Computed properties of NbAgGe2 (P4/nmm)

NbAgGe2 was built from HfAgGe2 (P4/nmm; itself a constructed crystal) by replacing Hf by Nb.

We optimised the atoms and lattice with plane-wave r2SCAN in our DFT code, keeping the symmetry. For comparison we relaxed it with the hybrid HSE06 (our DFT code), PBEsol (our DFT code) and the machine-learned potential PET-MAD-S 1.6.

Computing times, on virtual CPUs of a shared AMD EPYC server
Method | k-points | One run
r2SCAN (our DFT code) | 10×10×4 | 49 s on 1 CPU
r2SCAN (GPAW) | 10×10×4 | not given
PBEsol (our DFT code) | 10×10×4 | 36 s on 1 CPU
LAK (VASP) | 10×10×4 | not given
HSE06 (our DFT code) | 8×8×3 | 44 s on 4 CPUs
HSE03 (our DFT code) | 8×8×3 | 40 s on 4 CPUs
PET-MAD-S 1.6 | n/a | under 1 s on 1 CPU
PBEsol+DMFT (w2dynamics) | 10×10×4 | not given
One run is the wall time to compute the 8-atom cell from scratch, at fixed geometry with those k-points, plus any analysis of its bands, orbitals and charges, which differs between methods. DMFT's k-points and times are for primitive cells, which can have fewer atoms, and one run covers its bands and all the iterations of its loop.

HSE06 tends to make a metal's bands too wide and its moments too large, so a GGA is often nearer to measurement. The density of states is a broadened average over interpolated bands, and can be 20% or more from the value at the Fermi level itself.

The crystal is tetragonal (P4/nmm). Its primitive cell in POSCAR format:
NbAgGe2
1.0
3.7529 0 0
0 3.7529 0
0 0 9.5363
Ge Ag Nb
4 2 2
Direct
0 0 0.5
0.5 0.5 0.5
0.5 0 0.7899
0 0.5 0.2101
0 0 0
0.5 0.5 0
0.5 0 0.2878
0 0.5 0.7122

At 0 K, PBEsol finds no imaginary vibration at the zone centre, though PET-MAD-S 1.6 finds a vibration that is very soft or unstable.

Property | r2SCAN | HSE06 | PBEsol | PET-MAD-S 1.6
Formation energy (eV/atom) | −0.136 | −0.180 | −0.219 | −0.122
Volume per atom (Å³) | 16.79 | 16.65 | 16.37 | 16.85
Bulk modulus (GPa) | 135 | 139 | 144 | n/a
Density of states at E_F (states/eV per atom) | 0.32 | 0.27 | 0.33 | n/a
Shear modulus (GPa) | 64 | n/a | 65 | n/a
Debye temperature from elasticity (K) | 354 | n/a | 357 | n/a
Highest phonon at Γ (cm⁻¹) | n/a | 258 | 248 | 232

It has no band gap in r2SCAN, and the states at the Fermi level are mainly Nb d. It has none in HSE06 or HSE03 either. Dynamical mean-field theory (PBEsol+DMFT in w2dynamics; U = 3 eV and J = 0.48 eV on Nb d) describes the paramagnet at 600 K. Such results depend on U and J. The paramagnet is a Fermi liquid. It has a mass enhancement of 1.1 and no large unscreened d moment.